Relaxed structures from a DFT study of InMe3 adsorbed on hydroxylated monoclinic HfO2(001), with 7.6 bridging OH per nm²

They can include metastable forms and reference structures, such as a clean host or a free molecule. Learned potentials proposed many of the starting structures, and made any amorphous part.

A slab (C3H25Hf32InO72), relaxed in r2SCAN+rVV10 with the first 36 atoms held:
133
Lattice="10.179 0 0 0 10.3684 0 0 0 32" pbc="T T F"
H 3.292 1.962 5
H 8.381 1.962 5.001
H 3.289 7.146 5
H 8.379 7.145 5
O 3.831 1.323 5.473
O 8.92 1.323 5.473
O 3.829 6.508 5.472
O 8.919 6.507 5.472
H 0.565 0.193 5.641
H 5.654 0.192 5.641
H 0.564 5.377 5.64
H 5.653 5.374 5.643
O 4.339 3.885 5.775
O 9.429 3.885 5.775
O 4.34 9.069 5.774
O 9.429 9.069 5.774
O 1.188 0.791 6.1
O 6.277 0.791 6.099
O 1.187 5.975 6.099
O 6.276 5.973 6.1
Hf 2.993 4.966 6.691
Hf 8.083 4.966 6.691
Hf 2.994 10.15 6.691
Hf 8.083 10.15 6.691
Hf 5.069 2.405 6.925
Hf 10.159 2.406 6.925
Hf 5.069 7.59 6.924
Hf 10.158 7.59 6.924
O 1.733 3.438 7.218
O 6.823 3.437 7.218
O 1.733 8.621 7.218
O 6.823 8.621 7.218
O 3.591 1.225 8.029
O 8.681 1.225 8.029
O 3.591 6.409 8.028
O 8.681 6.409 8.028
O 4.036 3.888 8.311
O 9.123 3.887 8.314
O 4.034 9.071 8.31
O 9.124 9.071 8.309
O 0.815 1.645 8.835
O 5.903 1.645 8.835
O 0.812 6.829 8.836
O 5.904 6.828 8.836
Hf 2.464 2.772 9.202
Hf 7.551 2.773 9.204
Hf 2.462 7.955 9.201
Hf 7.555 7.954 9.203
Hf 4.698 0.217 9.654
Hf 9.79 0.216 9.652
Hf 4.703 5.401 9.656
Hf 9.789 5.401 9.658
O 1.3 4.263 9.94
O 6.392 4.264 9.949
O 1.299 9.444 9.943
O 6.388 9.442 9.942
O 3.129 1.327 10.597
O 8.219 1.326 10.594
O 3.132 6.512 10.597
O 8.215 6.51 10.609
O 3.627 3.837 10.873
O 8.711 3.841 10.881
O 3.621 9.023 10.876
O 8.713 9.018 10.87
O 0.358 0.899 11.533
O 5.452 0.898 11.527
O 0.36 6.082 11.534
O 5.45 6.083 11.542
Hf 2.058 4.946 11.816
Hf 7.147 4.951 11.83
Hf 2.052 10.128 11.82
Hf 7.15 10.136 11.807
Hf 4.291 2.395 12.269
Hf 9.384 2.404 12.27
Hf 4.276 7.58 12.272
Hf 9.377 7.578 12.278
O 0.872 3.498 12.607
O 5.974 3.483 12.608
O 0.858 8.682 12.618
O 5.947 8.694 12.62
O 2.714 1.276 13.167
O 7.804 1.285 13.165
O 2.7 6.46 13.169
O 7.793 6.471 13.205
O 3.18 3.943 13.433
O 3.166 9.127 13.439
O 8.265 9.135 13.42
O 8.279 3.97 13.457
O 5.01 1.738 14.259
O 10.089 1.77 14.254
O 10.076 6.938 14.277
O 4.983 6.954 14.261
Hf 6.772 2.746 14.534
Hf 1.685 2.757 14.531
Hf 6.747 7.961 14.511
Hf 1.669 7.949 14.555
Hf 3.74 0.211 14.793
Hf 8.853 0.211 14.768
Hf 3.732 5.405 14.789
Hf 8.831 5.405 14.832
O 0.473 4.378 15.296
O 5.551 4.37 15.272
O 0.516 9.624 15.296
O 5.568 9.589 15.339
O 2.395 1.298 15.715
O 7.499 1.273 15.718
H 6.15 4.981 15.748
O 7.351 6.425 15.738
O 2.407 6.499 15.721
H 1.131 10.241 15.746
H 6.207 10.245 15.695
H 1.057 4.935 15.847
O 8.066 8.966 15.878
O 7.99 3.838 15.999
O 2.895 3.86 15.989
O 2.924 9.038 15.998
H 8.494 3.207 16.518
H 3.409 3.251 16.525
H 3.432 8.393 16.496
H 7.899 8.895 16.828
H 10.122 6.545 17.125
H 9.921 4.963 17.921
C 9.643 6.018 17.961
In 7.486 6.398 18.028
H 6.077 8.852 18.022
H 6.143 3.965 18.095
H 4.958 5.287 18.07
C 5.916 4.957 18.485
C 6.888 8.44 18.629
H 7.684 9.188 18.697
H 10.109 6.441 18.854
H 5.787 4.885 19.566
H 6.492 8.33 19.642

A slab (C3H25Hf32InO72), relaxed in r2SCAN+rVV10 with the first 36 atoms held:
133
Lattice="10.179 0 0 0 10.3684 0 0 0 32" pbc="T T F"
H 3.292 1.962 5
H 8.381 1.962 5.001
H 3.289 7.146 5
H 8.379 7.145 5
O 3.831 1.323 5.473
O 8.92 1.323 5.473
O 3.829 6.508 5.472
O 8.919 6.507 5.472
H 0.565 0.193 5.641
H 5.654 0.192 5.641
H 0.564 5.377 5.64
H 5.653 5.374 5.643
O 4.339 3.885 5.775
O 9.429 3.885 5.775
O 4.34 9.069 5.774
O 9.429 9.069 5.774
O 1.188 0.791 6.1
O 6.277 0.791 6.099
O 1.187 5.975 6.099
O 6.276 5.973 6.1
Hf 2.993 4.966 6.691
Hf 8.083 4.966 6.691
Hf 2.994 10.15 6.691
Hf 8.083 10.15 6.691
Hf 5.069 2.405 6.925
Hf 10.159 2.406 6.925
Hf 5.069 7.59 6.924
Hf 10.158 7.59 6.924
O 1.733 3.438 7.218
O 6.823 3.437 7.218
O 1.733 8.621 7.218
O 6.823 8.621 7.218
O 3.591 1.225 8.029
O 8.681 1.225 8.029
O 3.591 6.409 8.028
O 8.681 6.409 8.028
O 4.034 3.886 8.311
O 9.124 3.888 8.312
O 4.035 9.073 8.31
O 9.124 9.072 8.312
O 0.814 1.645 8.837
O 5.903 1.645 8.838
O 0.814 6.829 8.837
O 5.904 6.829 8.835
Hf 2.463 2.771 9.204
Hf 7.553 2.771 9.202
Hf 2.464 7.956 9.201
Hf 7.552 7.957 9.203
Hf 4.699 0.217 9.658
Hf 9.788 0.217 9.656
Hf 4.701 5.399 9.652
Hf 9.788 5.402 9.655
O 1.298 4.259 9.946
O 6.389 4.257 9.945
O 1.301 9.448 9.943
O 6.389 9.448 9.944
O 3.126 1.327 10.605
O 8.219 1.327 10.6
O 3.129 6.508 10.594
O 8.219 6.512 10.596
O 3.623 3.838 10.875
O 8.714 3.836 10.876
O 3.623 9.021 10.87
O 8.712 9.025 10.876
O 0.359 0.898 11.537
O 5.444 0.9 11.545
O 0.357 6.08 11.538
O 5.452 6.081 11.527
Hf 7.147 4.947 11.818
Hf 2.055 4.95 11.816
Hf 2.057 10.134 11.815
Hf 7.146 10.133 11.823
Hf 4.288 2.407 12.28
Hf 9.372 2.396 12.274
Hf 4.296 7.58 12.264
Hf 9.375 7.585 12.272
O 0.87 3.488 12.623
O 5.947 3.511 12.628
O 0.876 8.679 12.608
O 5.961 8.679 12.61
O 2.705 1.284 13.196
O 7.8 1.284 13.175
O 2.716 6.474 13.163
O 7.796 6.464 13.168
O 8.26 3.946 13.433
O 3.167 3.962 13.432
O 3.193 9.136 13.424
O 8.265 9.135 13.439
O 10.093 1.748 14.279
O 4.98 1.782 14.278
O 4.997 6.94 14.263
O 10.076 6.954 14.258
Hf 1.669 2.77 14.533
Hf 1.68 7.925 14.523
Hf 6.767 7.942 14.545
Hf 6.765 2.769 14.556
Hf 3.776 0.193 14.767
Hf 8.824 0.213 14.802
Hf 3.741 5.403 14.796
Hf 8.835 5.399 14.785
O 0.504 4.431 15.269
O 5.571 4.408 15.349
O 0.468 9.565 15.321
O 5.612 9.63 15.271
H 1.111 10.232 15.645
O 7.441 1.276 15.712
H 1.133 5.09 15.658
O 2.315 6.413 15.691
O 7.488 6.479 15.717
H 6.228 10.272 15.695
O 2.36 1.226 15.754
H 6.194 5.016 15.797
O 2.989 8.965 15.889
O 2.933 3.804 15.954
O 8.032 3.837 15.973
O 8.01 9.028 15.997
H 8.536 8.389 16.483
H 3.462 3.271 16.557
H 8.521 3.268 16.578
H 2.829 8.91 16.838
H 9.64 1.703 17.457
H 0.283 3.292 17.502
H 4.791 2.008 17.639
C 0.193 2.321 17.991
In 2.117 1.286 18.053
H 1.196 8.995 18.131
C 4.066 2.217 18.436
H 4.02 3.298 18.58
C 1.928 9.565 18.71
H 2.869 9.008 18.756
H 9.981 2.475 18.998
H 4.486 1.784 19.345
H 1.551 9.602 19.735

A slab (C3H25Hf32InO72), relaxed in r2SCAN+rVV10 with the first 36 atoms held:
133
Lattice="10.179 0 0 0 10.3684 0 0 0 32" pbc="T T F"
H 3.292 1.962 5
H 8.381 1.962 5.001
H 3.289 7.146 5
H 8.379 7.145 5
O 3.831 1.323 5.473
O 8.92 1.323 5.473
O 3.829 6.508 5.472
O 8.919 6.507 5.472
H 0.565 0.193 5.641
H 5.654 0.192 5.641
H 0.564 5.377 5.64
H 5.653 5.374 5.643
O 4.339 3.885 5.775
O 9.429 3.885 5.775
O 4.34 9.069 5.774
O 9.429 9.069 5.774
O 1.188 0.791 6.1
O 6.277 0.791 6.099
O 1.187 5.975 6.099
O 6.276 5.973 6.1
Hf 2.993 4.966 6.691
Hf 8.083 4.966 6.691
Hf 2.994 10.15 6.691
Hf 8.083 10.15 6.691
Hf 5.069 2.405 6.925
Hf 10.159 2.406 6.925
Hf 5.069 7.59 6.924
Hf 10.158 7.59 6.924
O 1.733 3.438 7.218
O 6.823 3.437 7.218
O 1.733 8.621 7.218
O 6.823 8.621 7.218
O 3.591 1.225 8.029
O 8.681 1.225 8.029
O 3.591 6.409 8.028
O 8.681 6.409 8.028
O 4.036 3.888 8.312
O 9.123 3.887 8.314
O 4.034 9.071 8.31
O 9.124 9.071 8.309
O 0.815 1.645 8.835
O 5.903 1.645 8.835
O 0.812 6.829 8.836
O 5.904 6.829 8.837
Hf 2.464 2.772 9.202
Hf 7.55 2.773 9.204
Hf 2.462 7.955 9.201
Hf 7.554 7.955 9.203
Hf 4.697 0.217 9.654
Hf 9.79 0.217 9.652
Hf 4.703 5.401 9.656
Hf 9.789 5.402 9.658
O 1.3 4.263 9.94
O 6.392 4.264 9.949
O 1.299 9.445 9.943
O 6.388 9.443 9.941
O 3.129 1.327 10.597
O 8.219 1.326 10.594
O 3.131 6.512 10.598
O 8.215 6.51 10.608
O 3.627 3.838 10.874
O 8.711 3.841 10.882
O 3.62 9.024 10.875
O 8.713 9.018 10.87
O 0.357 0.899 11.533
O 5.452 0.899 11.527
O 0.359 6.082 11.534
O 5.449 6.084 11.542
Hf 2.058 4.946 11.816
Hf 7.147 4.951 11.83
Hf 2.052 10.129 11.82
Hf 7.15 10.137 11.807
Hf 4.291 2.396 12.269
Hf 9.383 2.404 12.271
Hf 4.274 7.58 12.271
Hf 9.377 7.579 12.278
O 0.872 3.499 12.607
O 5.974 3.483 12.609
O 0.857 8.684 12.619
O 5.946 8.695 12.619
O 2.714 1.277 13.167
O 7.804 1.286 13.165
O 2.699 6.461 13.169
O 7.793 6.472 13.205
O 3.179 3.944 13.433
O 3.165 9.128 13.439
O 8.264 9.137 13.419
O 8.279 3.971 13.458
O 5.01 1.74 14.26
O 10.089 1.77 14.255
O 10.075 6.939 14.277
O 4.981 6.955 14.26
Hf 6.772 2.748 14.535
Hf 1.685 2.757 14.531
Hf 6.746 7.962 14.509
Hf 1.669 7.95 14.555
Hf 3.74 0.211 14.793
Hf 8.852 0.212 14.768
Hf 3.731 5.405 14.788
Hf 8.831 5.406 14.832
O 0.473 4.379 15.295
O 5.551 4.373 15.271
O 0.515 9.624 15.298
O 5.568 9.591 15.338
O 2.395 1.298 15.716
O 7.498 1.273 15.718
H 6.152 4.995 15.732
O 7.342 6.422 15.734
O 2.406 6.5 15.721
H 1.131 10.241 15.747
H 6.207 10.248 15.694
H 1.056 4.936 15.846
O 8.066 8.963 15.877
O 7.99 3.84 16.001
O 2.895 3.86 15.989
O 2.924 9.039 15.998
H 8.498 3.21 16.519
H 3.41 3.252 16.525
H 3.431 8.393 16.496
H 7.891 8.901 16.826
H 10.103 6.552 17.088
H 9.928 4.988 17.924
C 9.638 6.04 17.942
In 7.477 6.404 18.022
H 6.057 8.854 18.016
H 6.147 3.966 18.104
H 4.957 5.283 18.078
C 5.917 4.958 18.491
C 6.87 8.444 18.621
H 7.663 9.196 18.691
H 10.108 6.493 18.817
H 5.791 4.891 19.573
H 6.476 8.331 19.635

A slab (C3H25Hf32InO72), relaxed in r2SCAN+rVV10 with the first 36 atoms held:
133
Lattice="10.179 0 0 0 10.3684 0 0 0 32" pbc="T T F"
H 3.292 1.962 5
H 8.381 1.962 5.001
H 3.289 7.146 5
H 8.379 7.145 5
O 3.831 1.323 5.473
O 8.92 1.323 5.473
O 3.829 6.508 5.472
O 8.919 6.507 5.472
H 0.565 0.193 5.641
H 5.654 0.192 5.641
H 0.564 5.377 5.64
H 5.653 5.374 5.643
O 4.339 3.885 5.775
O 9.429 3.885 5.775
O 4.34 9.069 5.774
O 9.429 9.069 5.774
O 1.188 0.791 6.1
O 6.277 0.791 6.099
O 1.187 5.975 6.099
O 6.276 5.973 6.1
Hf 2.993 4.966 6.691
Hf 8.083 4.966 6.691
Hf 2.994 10.15 6.691
Hf 8.083 10.15 6.691
Hf 5.069 2.405 6.925
Hf 10.159 2.406 6.925
Hf 5.069 7.59 6.924
Hf 10.158 7.59 6.924
O 1.733 3.438 7.218
O 6.823 3.437 7.218
O 1.733 8.621 7.218
O 6.823 8.621 7.218
O 3.591 1.225 8.029
O 8.681 1.225 8.029
O 3.591 6.409 8.028
O 8.681 6.409 8.028
O 4.034 3.888 8.313
O 9.124 3.887 8.316
O 4.032 9.07 8.313
O 9.125 9.071 8.31
O 0.818 1.641 8.831
O 5.903 1.646 8.837
O 0.816 6.824 8.833
O 5.902 6.832 8.837
Hf 2.462 2.773 9.202
Hf 7.551 2.772 9.204
Hf 2.461 7.955 9.204
Hf 7.554 7.955 9.201
Hf 4.698 0.216 9.655
Hf 9.791 0.218 9.653
Hf 4.7 5.403 9.655
Hf 9.79 5.402 9.658
O 6.395 4.271 9.937
O 6.388 9.443 9.943
O 1.296 4.255 9.952
O 1.296 9.439 9.952
O 3.129 1.329 10.598
O 8.221 1.327 10.595
O 3.131 6.513 10.6
O 8.22 6.512 10.597
O 3.623 3.841 10.875
O 8.713 3.842 10.889
O 3.62 9.024 10.881
O 8.713 9.024 10.874
O 0.368 0.912 11.526
O 5.445 0.892 11.531
O 0.368 6.095 11.531
O 5.449 6.081 11.542
Hf 7.142 4.943 11.822
Hf 2.059 4.951 11.823
Hf 2.057 10.134 11.826
Hf 7.144 10.133 11.814
Hf 4.286 2.397 12.264
Hf 9.384 2.397 12.275
Hf 4.284 7.584 12.277
Hf 9.376 7.584 12.269
O 0.858 3.521 12.635
O 5.979 3.465 12.582
O 0.852 8.703 12.635
O 5.949 8.691 12.625
O 2.715 1.286 13.174
O 7.804 1.275 13.164
O 2.708 6.471 13.177
O 7.804 6.455 13.166
O 3.179 3.958 13.44
O 3.17 9.141 13.448
O 8.258 9.126 13.433
O 8.268 3.932 13.479
O 10.106 1.742 14.248
O 5.004 1.751 14.253
O 10.079 6.939 14.268
O 4.985 6.962 14.276
Hf 6.76 2.74 14.526
Hf 1.687 2.755 14.541
Hf 6.76 7.957 14.533
Hf 1.674 7.949 14.554
Hf 3.745 0.215 14.813
Hf 8.854 0.207 14.782
Hf 3.73 5.416 14.809
Hf 8.839 5.407 14.791
O 5.609 4.447 15.195
O 5.58 9.585 15.336
O 0.447 4.363 15.366
O 0.481 9.577 15.36
H 6.208 5.154 15.531
O 2.367 1.275 15.712
O 7.557 1.325 15.71
O 2.34 6.467 15.716
O 7.47 6.466 15.701
H 1.069 4.963 15.829
H 1.106 10.193 15.8
H 6.178 10.147 15.863
O 2.933 3.835 15.977
O 2.932 9.018 15.997
O 8.001 9.029 15.986
O 7.935 3.876 16.095
H 8.552 3.215 16.432
H 3.44 8.391 16.52
H 8.516 8.408 16.505
H 3.404 3.248 16.577
H 5.016 2.056 16.763
H 5.61 6.542 17.275
H 4.157 5.538 17.616
C 5.343 2.155 17.804
H 5.963 1.29 18.039
C 5.162 5.814 17.954
In 6.442 4.04 18.12
H 4.45 2.13 18.434
H 5.044 6.305 18.923
H 8.896 4.9 19.006
H 8.851 3.13 19.096
C 8.279 4.041 19.276
H 8.07 4.099 20.346

The free adsorbate (C3H9In), relaxed in r2SCAN+rVV10:
13
C3H9In
In 0.001 -0.005 -0.002
C 2.087 -0.476 -0.365
H 2.422 0.01 -1.283
H 2.255 -1.549 -0.455
H 2.702 -0.092 0.45
C -0.61 2.062 0.239
H 0.244 2.733 0.319
H -1.234 2.174 1.127
H -1.21 2.368 -0.621
C -1.476 -1.589 0.124
H -2.492 -1.202 0.06
H -1.322 -2.322 -0.669
H -1.367 -2.111 1.077
